Relaxed structures: Fd-3m PrMg2(110) on I41md NbAs(101)

2 cells of PrMg2(110) on 5 of NbAs(101), with [1-12] along [1-5-1]; the film is strained by −0.6% and −0.6% in the plane and +0.6% along its normal. The learned potential PET-MAD placed the film on the substrate, for up to three pairs of terminations. DFT then relaxed up to 6 Å on each side of the interface, with the rest of the substrate held and the rest of the film rigid, and the same atoms of each slab alone.

The interface (40 As, 32 Mg, 40 Nb and 16 Pr atoms), relaxed in r2SCAN+rVV10:
128
Lattice="-8.6339 -6.1083 0 8.6339 -6.1083 0 0 0 38.4" pbc="T T F"
Nb -5.182 -8.361 6.917
Nb -1.729 -8.361 6.917
Nb 1.725 -8.361 6.917
Nb 5.178 -8.361 6.917
Nb -0.002 -2.252 6.917
Nb -6.905 -6.129 7.617
Nb -3.452 -6.129 7.617
Nb 0.002 -6.129 7.617
Nb 3.455 -6.129 7.617
Nb 6.909 -6.129 7.617
As 0.001 -10.17 7.922
As -5.18 -4.061 7.922
As -1.726 -4.061 7.922
As 1.727 -4.061 7.922
As 5.181 -4.061 7.922
As -5.18 -7.309 9.127
As -1.726 -7.309 9.127
As 1.727 -7.309 9.127
As 5.181 -7.309 9.127
As 0 -1.2 9.127
Nb -1.727 -9.759 9.993
Nb 1.726 -9.759 9.993
Nb -3.454 -3.651 9.993
Nb -0.001 -3.651 9.993
Nb 3.453 -3.651 9.993
Nb -6.905 -6.916 10.97
Nb -3.451 -6.916 10.97
Nb 0.002 -6.916 10.97
Nb 3.456 -6.916 10.97
Nb 6.909 -6.916 10.97
As 0 -11.113 11.43
As -5.181 -5.005 11.43
As -1.727 -5.005 11.43
As 1.726 -5.005 11.43
As 5.18 -5.005 11.43
As -5.18 -8.387 12.268
As -1.727 -8.387 12.268
As 1.727 -8.387 12.268
As 5.18 -8.387 12.268
As 0 -2.279 12.268
Nb -1.727 -10.763 13.368
Nb 1.727 -10.763 13.368
Nb -3.454 -4.655 13.368
Nb 0 -4.655 13.368
Nb 3.454 -4.655 13.368
Nb -3.45 -7.934 14.189
Nb 0.005 -7.94 14.2
Nb 3.471 -7.933 14.205
Nb -1.742 -1.823 14.198
Nb 1.72 -1.829 14.194
As -0.01 -12.158 14.792
As -5.18 -6.053 14.779
As -1.73 -6.056 14.778
As 1.731 -6.054 14.779
As 5.191 -6.046 14.8
As -0.051 -3.251 15.532
As 3.483 -3.256 15.52
As -1.742 -9.349 15.553
As 1.763 -9.345 15.553
As -3.454 -3.241 15.599
Nb -6.913 -5.553 16.716
Nb -3.452 -5.604 16.725
Nb -0.003 -5.59 16.719
Nb 3.463 -5.588 16.715
Nb 6.913 -5.557 16.774
Nb 1.722 -2.748 17.319
Nb 0.011 -8.857 17.397
Nb -3.461 -8.814 17.448
Nb 3.431 -8.884 17.52
Nb -1.703 -2.787 17.521
As -5.246 -7.01 18.124
As 1.71 -7.003 18.128
As 0.035 -0.906 18.125
As 5.211 -6.999 18.207
As -1.688 -6.985 18.256
As 0.185 -4.11 18.83
As 3.362 -4.093 18.826
As -1.729 -10.076 18.902
As -3.472 -4.189 18.89
As 1.663 -10.34 18.987
Mg 3.497 -6.442 20.241
Pr 0.231 -8.225 20.532
Mg -4.295 -6.393 20.497
Pr 7.129 -6.236 20.522
Pr 1.604 -2.146 20.478
Mg 3.637 -9.41 20.782
Mg 4.902 -3.626 20.786
Pr -1.497 -4.788 20.892
Mg -6.944 -5.051 22.129
Mg 1.861 -5.033 22.348
Mg -2.616 -7.836 22.55
Mg -2.777 -2.136 22.604
Mg -0.429 -9.606 23.744
Pr 2.795 -8.014 23.747
Mg -0.31 -3.425 23.815
Mg -0.366 -0.449 23.813
Pr -5.747 -8.027 23.882
Mg -0.372 -6.5 23.851
Pr -3.836 -5.039 23.875
Pr 5.053 -5.003 23.861
Mg -6.92 -4.964 25.383
Mg 1.784 -4.98 25.393
Mg -2.515 -8.037 25.451
Mg -2.526 -1.932 25.471
Pr 0.673 -8.024 26.949
Mg -4.712 -6.499 26.937
Mg 3.922 -6.499 26.937
Mg -4.711 -3.446 26.933
Mg 3.923 -3.446 26.933
Pr 0.673 -1.916 26.949
Pr -1.463 -11.078 26.957
Pr -1.463 -4.969 26.957
Mg -2.573 -8.027 28.48
Mg -6.852 -4.971 28.483
Mg 1.782 -4.971 28.483
Mg -2.573 -1.919 28.48
Mg -0.397 -9.555 30.037
Pr -5.763 -8.023 30.014
Pr 2.871 -8.023 30.014
Mg -0.395 -6.5 30.034
Pr -3.665 -4.973 30.01
Pr 4.969 -4.973 30.01
Mg -0.397 -3.447 30.037
Mg -0.395 -0.392 30.034
Mg -2.68 -8.029 31.516
Mg -6.744 -4.974 31.512
Mg 1.89 -4.974 31.512
Mg -2.68 -1.921 31.516

The strained slab of Fd-3m PrMg2(110) alone (32 Mg and 16 Pr atoms), relaxed in r2SCAN+rVV10:
48
Lattice="-8.6339 -6.1083 0 8.6339 -6.1083 0 0 0 24" pbc="T T F"
Mg -4.708 -6.522 6.691
Mg 3.925 -6.523 6.69
Mg -4.708 -3.468 6.689
Mg 3.924 -3.467 6.69
Pr -1.541 -11.105 6.775
Pr 0.756 -8.049 6.774
Pr -1.536 -4.996 6.769
Pr 0.752 -1.941 6.77
Mg -2.486 -8.049 8.057
Mg -6.929 -4.996 8.058
Mg 1.705 -4.995 8.058
Mg -2.486 -1.943 8.057
Mg -0.39 -9.576 9.683
Pr -5.794 -8.047 9.655
Pr 2.837 -8.048 9.652
Mg -0.39 -6.522 9.682
Pr -3.616 -4.996 9.654
Pr 5.021 -4.997 9.651
Mg -0.39 -3.468 9.682
Mg -0.39 -0.414 9.682
Mg -2.547 -8.049 11.208
Mg -6.867 -4.995 11.208
Mg 1.768 -4.995 11.208
Mg -2.547 -1.941 11.208
Mg -4.707 -6.522 12.745
Mg 3.927 -6.522 12.745
Mg -4.706 -3.469 12.741
Mg 3.928 -3.469 12.741
Pr -1.458 -11.101 12.765
Pr 0.678 -8.048 12.757
Pr -1.458 -4.993 12.765
Pr 0.678 -1.939 12.757
Mg -2.568 -8.05 14.288
Mg -6.847 -4.994 14.292
Mg 1.787 -4.994 14.292
Mg -2.568 -1.942 14.288
Mg -0.392 -9.579 15.845
Pr -5.757 -8.047 15.823
Pr 2.877 -8.047 15.823
Mg -0.39 -6.523 15.843
Pr -3.66 -4.996 15.819
Pr 4.974 -4.996 15.819
Mg -0.392 -3.47 15.845
Mg -0.39 -0.415 15.843
Mg -2.675 -8.053 17.324
Mg -6.739 -4.998 17.321
Mg 1.895 -4.998 17.321
Mg -2.675 -1.944 17.324

The interface (40 As, 32 Mg, 40 Nb and 16 Pr atoms), relaxed in r2SCAN+rVV10:
128
Lattice="-8.6339 -6.1083 0 8.6339 -6.1083 0 0 0 40.32" pbc="T T F"
As -5.204 -7.483 7.437
As -1.75 -7.483 7.437
As 1.703 -7.483 7.437
As 5.157 -7.483 7.437
As -0.023 -1.375 7.437
Nb -1.725 -9.634 8.708
Nb 1.729 -9.634 8.708
Nb -3.452 -3.526 8.708
Nb 0.002 -3.526 8.708
Nb 3.455 -3.526 8.708
Nb -6.91 -7.019 9.396
Nb -3.456 -7.019 9.396
Nb -0.003 -7.019 9.396
Nb 3.451 -7.019 9.396
Nb 6.904 -7.019 9.396
As 0.001 -11.181 9.928
As -5.18 -5.072 9.928
As -1.726 -5.072 9.928
As 1.727 -5.072 9.928
As 5.181 -5.072 9.928
As -5.184 -8.37 10.857
As -1.731 -8.37 10.857
As 1.723 -8.37 10.857
As 5.177 -8.37 10.857
As -0.004 -2.261 10.857
Nb -1.727 -10.768 11.911
Nb 1.727 -10.768 11.911
Nb -3.454 -4.66 11.911
Nb 0 -4.66 11.911
Nb 3.453 -4.66 11.911
Nb -3.453 -7.953 12.752
Nb 0 -7.953 12.752
Nb 3.454 -7.953 12.752
Nb -1.727 -1.845 12.752
Nb 1.727 -1.845 12.752
As 0 -12.174 13.308
As -5.18 -6.066 13.308
As -1.727 -6.066 13.308
As 1.727 -6.066 13.308
As 5.18 -6.066 13.308
As -1.727 -9.364 14.137
As 1.727 -9.364 14.137
As -3.454 -3.255 14.137
As 0 -3.255 14.137
As 3.454 -3.255 14.137
Nb -3.458 -5.623 15.247
Nb -0.017 -5.638 15.229
Nb 3.459 -5.635 15.231
Nb 6.913 -5.612 15.242
Nb -6.901 -5.622 15.253
Nb -1.73 -2.837 16.048
Nb -3.452 -8.931 16.066
Nb -0.013 -8.934 16.07
Nb 3.453 -8.938 16.065
Nb 1.737 -2.819 16.062
As -1.761 -7.044 16.65
As 1.71 -7.044 16.601
As 5.213 -7.045 16.586
As -0.008 -0.94 16.593
As -5.163 -7.032 16.657
As 3.476 -4.25 17.446
As -0.034 -4.245 17.411
As -1.729 -10.322 17.498
As 1.716 -10.334 17.502
As -3.445 -4.22 17.474
Nb 3.496 -6.65 18.441
Nb -6.962 -6.641 18.503
Nb -0.027 -6.584 18.508
Nb 6.933 -6.58 18.528
Nb -3.443 -6.555 18.637
Nb 1.68 -3.748 19.193
Nb 3.49 -9.657 19.263
Nb -1.69 -3.773 19.308
Nb -0.007 -9.855 19.377
Nb 5.146 -3.865 19.384
As -5.199 -8.035 19.919
As -1.775 -8.038 20.034
As 1.672 -7.861 19.979
As 5.288 -7.901 20.012
As 0.005 -1.916 19.997
Mg -5.995 -5.671 20.992
Mg 2.762 -5.654 21.048
Pr -0.428 -6.055 21.802
Pr 7.931 -5.84 21.839
Mg -3.513 -4.346 21.834
Mg -3.584 -7.479 22.082
Pr 1.764 -2.672 22.294
Mg 4.887 -7.42 22.547
Mg 4.95 -4.348 22.489
Pr 1.85 -9.109 22.617
Mg -1.498 -2.912 23.693
Mg -1.451 -8.962 23.794
Mg -5.745 -5.949 23.886
Mg 2.737 -5.9 23.931
Pr -2.576 -5.922 25.191
Mg 0.605 -4.382 25.326
Mg 0.632 -1.355 25.322
Mg 0.62 -10.537 25.411
Pr 3.912 -8.939 25.431
Mg 0.61 -7.436 25.379
Pr 6.091 -5.949 25.384
Pr 3.946 -2.843 25.384
Mg -1.517 -8.978 26.9
Mg -5.834 -5.924 26.898
Mg 2.8 -5.924 26.898
Mg -1.517 -2.87 26.9
Mg -3.69 -7.442 28.44
Mg 4.944 -7.442 28.44
Mg -3.691 -4.404 28.437
Mg 4.943 -4.404 28.437
Pr 1.744 -8.976 28.518
Pr -0.443 -5.921 28.452
Pr 8.191 -5.921 28.452
Pr 1.744 -2.867 28.518
Mg -1.58 -8.978 29.962
Mg -1.58 -2.87 29.962
Mg -5.832 -5.924 30.07
Mg 2.802 -5.924 30.07
Pr 3.84 -8.978 31.421
Pr 3.84 -2.869 31.421
Mg 0.561 -10.503 31.511
Mg 0.563 -7.451 31.503
Pr -2.644 -5.919 31.494
Pr 5.99 -5.919 31.494
Mg 0.561 -4.395 31.511
Mg 0.563 -1.343 31.503
Mg -1.724 -8.978 32.968
Mg -1.724 -2.869 32.968

The strained slab of Fd-3m PrMg2(110) alone (32 Mg and 16 Pr atoms), relaxed in r2SCAN+rVV10:
48
Lattice="-8.6339 -6.1083 0 8.6339 -6.1083 0 0 0 25.6" pbc="T T F"
Mg -6.061 -5.926 6.729
Mg 2.571 -5.916 6.728
Pr 1.623 -8.976 8.22
Mg -3.775 -7.456 8.166
Mg 4.857 -7.455 8.166
Mg -3.775 -4.387 8.166
Mg 4.858 -4.387 8.166
Pr 1.621 -2.864 8.218
Pr -0.534 -5.923 8.357
Pr 8.1 -5.922 8.361
Mg -1.596 -8.975 9.654
Mg -5.967 -5.92 9.736
Mg 2.667 -5.921 9.736
Mg -1.596 -2.867 9.653
Pr 3.762 -8.975 11.221
Pr -2.655 -5.922 11.187
Pr 5.981 -5.92 11.186
Pr 3.761 -2.867 11.222
Mg 0.546 -10.494 11.258
Mg 0.546 -7.455 11.259
Mg 0.546 -4.386 11.258
Mg 0.546 -1.348 11.258
Mg -1.597 -8.975 12.788
Mg -5.914 -5.921 12.786
Mg 2.72 -5.921 12.786
Mg -1.597 -2.867 12.788
Mg -3.77 -7.439 14.328
Mg 4.864 -7.439 14.328
Pr -0.523 -5.918 14.34
Pr 8.111 -5.918 14.34
Mg -3.771 -4.401 14.325
Mg 4.863 -4.401 14.325
Pr 1.664 -8.973 14.406
Pr 1.664 -2.865 14.406
Mg -1.66 -8.975 15.85
Mg -1.66 -2.867 15.85
Mg -5.912 -5.921 15.958
Mg 2.722 -5.921 15.958
Pr 3.76 -8.975 17.309
Pr 3.76 -2.867 17.309
Mg 0.481 -10.5 17.399
Mg 0.483 -7.448 17.391
Pr -2.724 -5.917 17.381
Pr 5.91 -5.917 17.381
Mg 0.481 -4.392 17.399
Mg 0.483 -1.34 17.391
Mg -1.804 -8.975 18.856
Mg -1.804 -2.867 18.856

The interface (40 As, 32 Mg, 40 Nb and 16 Pr atoms), relaxed in r2SCAN+rVV10:
128
Lattice="-8.6339 -6.1083 0 8.6339 -6.1083 0 0 0 38.4" pbc="T T F"
Nb -5.182 -8.361 6.804
Nb -1.729 -8.361 6.804
Nb 1.725 -8.361 6.804
Nb 5.178 -8.361 6.804
Nb -0.002 -2.252 6.804
Nb -6.905 -6.129 7.503
Nb -3.452 -6.129 7.503
Nb 0.002 -6.129 7.503
Nb 3.455 -6.129 7.503
Nb 6.909 -6.129 7.503
As 0.001 -10.17 7.809
As -5.18 -4.061 7.809
As -1.726 -4.061 7.809
As 1.727 -4.061 7.809
As 5.181 -4.061 7.809
As -5.18 -7.309 9.014
As -1.726 -7.309 9.014
As 1.727 -7.309 9.014
As 5.181 -7.309 9.014
As 0 -1.2 9.014
Nb -1.727 -9.759 9.88
Nb 1.726 -9.759 9.88
Nb -3.454 -3.651 9.88
Nb -0.001 -3.651 9.88
Nb 3.453 -3.651 9.88
Nb -6.905 -6.916 10.857
Nb -3.451 -6.916 10.857
Nb 0.002 -6.916 10.857
Nb 3.456 -6.916 10.857
Nb 6.909 -6.916 10.857
As 0 -11.113 11.317
As -5.181 -5.005 11.317
As -1.727 -5.005 11.317
As 1.726 -5.005 11.317
As 5.18 -5.005 11.317
As -5.18 -8.387 12.155
As -1.727 -8.387 12.155
As 1.727 -8.387 12.155
As 5.18 -8.387 12.155
As 0 -2.279 12.155
Nb -1.727 -10.763 13.255
Nb 1.727 -10.763 13.255
Nb -3.454 -4.655 13.255
Nb 0 -4.655 13.255
Nb 3.454 -4.655 13.255
Nb -3.463 -7.923 14.083
Nb -0.006 -7.936 14.096
Nb 3.452 -7.942 14.085
Nb -1.72 -1.835 14.081
Nb 1.737 -1.822 14.09
As 5.19 -6.062 14.643
As 0.006 -12.153 14.677
As 1.744 -6.052 14.657
As -5.191 -6.044 14.694
As -1.749 -6.042 14.673
As -1.753 -9.34 15.443
As -3.473 -3.254 15.427
As 0.025 -3.255 15.414
As 3.474 -3.245 15.442
As 1.729 -9.356 15.457
Nb 0.006 -5.597 16.556
Nb 3.506 -5.586 16.601
Nb 6.881 -5.578 16.595
Nb -6.901 -5.568 16.657
Nb -3.501 -5.548 16.668
Nb -0.01 -8.815 17.324
Nb -1.75 -2.836 17.279
Nb 1.783 -2.752 17.323
Nb 3.48 -8.867 17.365
Nb -3.495 -8.849 17.379
As -0.048 -1.019 17.831
As -1.788 -6.983 17.935
As 1.798 -6.989 17.948
As 5.245 -7.061 18.044
As -5.208 -6.971 18.192
As 0.067 -4.132 18.681
As -1.724 -10.131 18.751
As 3.384 -4.127 18.783
As 1.702 -10.072 18.857
As -3.428 -4.057 18.89
Mg -0.034 -6.424 19.711
Mg -0.013 -11.806 19.793
Pr 5.193 -5.471 20.522
Mg 2.492 -7.71 20.559
Pr -3.248 -6.412 20.575
Mg -6.421 -7.654 20.703
Pr -1.338 -2.643 20.679
Mg 1.885 -4.438 20.962
Mg -6.197 -4.672 21.235
Pr -0.616 -9.142 21.278
Mg 4.393 -9.085 22.505
Mg -4.356 -9.097 22.568
Mg -8.555 -6.114 22.599
Mg -0.011 -6.083 22.555
Pr 3.193 -6.155 23.846
Mg -2.12 -4.525 23.932
Mg -2.161 -10.674 24.003
Mg -2.12 -7.629 24.048
Mg 6.494 -7.602 24.015
Pr -5.303 -6.105 24.011
Pr 1.111 -3.028 23.982
Pr 1.162 -9.159 24.173
Mg -4.293 -9.152 25.565
Mg -8.61 -6.098 25.564
Mg 0.024 -6.098 25.564
Mg -4.293 -3.043 25.565
Mg -6.466 -7.616 27.106
Mg 2.167 -7.616 27.106
Pr -3.219 -6.095 27.117
Pr 5.415 -6.095 27.117
Mg -6.467 -4.578 27.102
Mg 2.167 -4.578 27.102
Pr -1.033 -9.149 27.184
Pr -1.033 -3.041 27.184
Mg 4.278 -9.152 28.627
Mg 4.278 -3.043 28.627
Mg -8.608 -6.097 28.736
Mg 0.026 -6.097 28.736
Pr 1.064 -9.151 30.087
Pr 1.064 -3.043 30.087
Mg -2.214 -7.624 30.168
Mg 6.42 -7.624 30.168
Pr -5.42 -6.093 30.159
Pr 3.214 -6.093 30.159
Mg -2.215 -4.568 30.176
Mg 6.419 -4.568 30.176
Mg 4.133 -9.151 31.634
Mg 4.133 -3.043 31.634
